Relaxed surfaces of AgCu2SbSe4 (I-4)

Miller indices refer to the conventional cell with roughly a = 5.8 Å, c = 11.3 Å. A slab's termination, or an adsorbate's site, needn't be the most stable one. Unless it was free, the lattice is the bulk crystal's, which may come from another functional.

A (102) slab (5 Ag, 10 Cu, 5 Sb and 20 Se atoms), relaxed in r2SCAN with the first 8 atoms held:
40
Lattice="5.7748 0 0 0 16.3635 0 0 0 22.8324" pbc="T T F"
Se 4.348 2.189 11.291
Sb 0 0.015 11.413
Cu 0 4.106 11.413
Se 4.508 6.136 11.421
Cu 0 8.197 11.413
Ag 0 12.288 11.413
Se 4.154 14.342 11.397
Se 4.314 10.121 11.542
Se 4.514 6.11 7.041
Sb 0.228 3.996 7.154
Se 4.073 2.299 7.272
Se 4.403 14.203 7.321
Se 4.343 10.144 7.404
Ag 5.285 0.142 7.86
Cu 5.358 8.073 7.917
Cu 5.311 12.228 7.99
Ag 3.067 6.026 9.165
Se 1.488 12.475 9.234
Cu 3.068 14.387 9.218
Se 1.65 0.004 9.35
Cu 2.898 2.113 9.355
Se 1.352 8.067 9.423
Sb 2.81 10.215 9.423
Se 1.409 4.007 9.511
Se 1.509 8.42 13.345
Se 1.365 3.975 13.411
Sb 2.815 6.169 13.398
Cu 2.894 14.265 13.45
Cu 2.981 10.367 13.545
Se 1.546 12.292 13.455
Se 1.516 16.281 13.532
Ag 3.248 2.023 13.755
Cu 5.314 4.094 14.862
Cu 5.4 16.359 14.942
Ag 5.273 8.321 14.957
Se 4.273 14.377 15.398
Se 4.164 6.04 15.524
Se 4.186 10.539 15.588
Se 4.868 2.043 15.742
Sb 0.156 12.413 15.699

A (102) slab (10 Ag, 20 Cu, 10 Sb and 40 Se atoms), relaxed in r2SCAN with the first 32 atoms held:
80
Lattice="5.7748 0 0 0 32.727 0 0 0 24.6271" pbc="T T F"
Se 1.461 8.333 11.04
Se 1.461 24.696 11.04
Se 1.267 4.122 11.147
Se 1.267 20.485 11.147
Ag 2.887 2.068 11.162
Sb 2.887 6.159 11.162
Cu 2.887 10.25 11.162
Se 1.621 12.28 11.171
Cu 2.887 14.34 11.162
Ag 2.887 18.431 11.162
Sb 2.887 22.522 11.162
Cu 2.887 26.613 11.162
Se 1.621 28.643 11.171
Cu 2.887 30.704 11.162
Se 1.427 16.264 11.291
Se 1.427 32.628 11.291
Se 4.348 14.476 13.086
Se 4.348 30.84 13.086
Cu 0 0.03 13.207
Se 4.508 2.06 13.216
Cu 0 4.121 13.207
Ag 0 8.212 13.207
Se 4.154 10.266 13.192
Sb 0 12.302 13.207
Cu 0 16.393 13.207
Se 4.508 18.423 13.216
Cu 0 20.484 13.207
Ag 0 24.575 13.207
Se 4.154 26.629 13.192
Sb 0 28.666 13.207
Se 4.314 6.045 13.336
Se 4.314 22.408 13.336
Se 1.824 5.14 7.667
Se 3.839 5.567 8.74
Se 3.729 10.167 8.911
Cu 0.432 3.799 8.972
Sb 0.164 16.196 8.984
Se 4.378 18.263 8.994
Sb 0.205 32.646 8.96
Se 4.617 2.099 9.093
Se 4.364 22.419 9.1
Se 4.051 30.949 9.074
Se 4.159 14.337 9.155
Se 4.305 26.478 9.264
Cu 5.267 20.292 9.62
Ag 5.294 11.988 9.686
Cu 5.302 24.495 9.744
Ag 5.244 28.785 9.677
Cu 5.459 9.061 9.799
Se 1.766 4.11 14.888
Se 1.489 0.023 15.081
Se 1.519 20.74 15.118
Cu 2.862 10.195 15.237
Se 1.38 16.304 15.201
Sb 2.833 18.494 15.206
Se 1.568 24.672 15.244
Se 1.537 8.199 15.274
Se 1.516 12.232 15.334
Cu 2.963 22.713 15.321
Cu 3.005 26.578 15.301
Se 1.543 28.607 15.337
Cu 2.987 6.234 15.36
Sb 3.185 1.982 15.484
Ag 3.25 14.337 15.548
Ag 3.385 30.8 15.553
Ag 5.673 4.921 16.27
Cu 0.76 30.898 16.358
Cu 5.39 12.318 16.737
Cu 5.33 16.425 16.655
Ag 5.281 20.663 16.739
Cu 5.466 28.727 16.827
Se 4.249 10.342 17.192
Se 4.186 18.377 17.33
Se 4.213 22.905 17.342
Se 4.298 26.756 17.277
Se 4.154 6.462 17.44
Sb 0.128 8.397 17.509
Se 4.873 14.374 17.532
Sb 0.195 24.764 17.498
Se 4.708 30.702 17.738

A (112) slab (4 Ag, 8 Cu, 4 Sb and 16 Se atoms), relaxed in r2SCAN with the first 16 atoms held:
32
Lattice="7.0899 0 0 0 8.1668 0 0 0 25.3638" pbc="T T F"
Se 0.084 4.197 10.538
Se 3.623 1.905 10.563
Se 3.492 6.262 10.748
Se 7.016 8.054 10.762
Cu 4.738 0 11.488
Sb 1.193 2.042 11.488
Ag 4.738 4.083 11.488
Cu 1.193 6.125 11.488
Se 4.822 0.113 13.876
Se 1.271 5.988 13.901
Se 1.141 2.179 14.086
Se 4.664 3.97 14.1
Ag 2.386 0 14.826
Cu 5.931 2.042 14.826
Cu 2.386 4.083 14.826
Sb 5.931 6.125 14.826
Se 2.5 0.048 7.2
Se 5.933 5.968 7.333
Se 2.275 3.975 7.383
Se 5.814 2.153 7.492
Ag 0.02 0.033 8.072
Cu 3.578 2.044 8.116
Cu 7.051 4.008 8.128
Sb 3.526 6.095 8.151
Se 5.865 1.954 17.237
Se 2.574 4.153 17.257
Se 2.369 0.036 17.52
Se 5.944 6.285 17.486
Cu 0.077 0.083 17.596
Cu 3.619 6.236 17.57
Ag 0.087 4.061 17.671
Sb 3.627 2.117 18.513
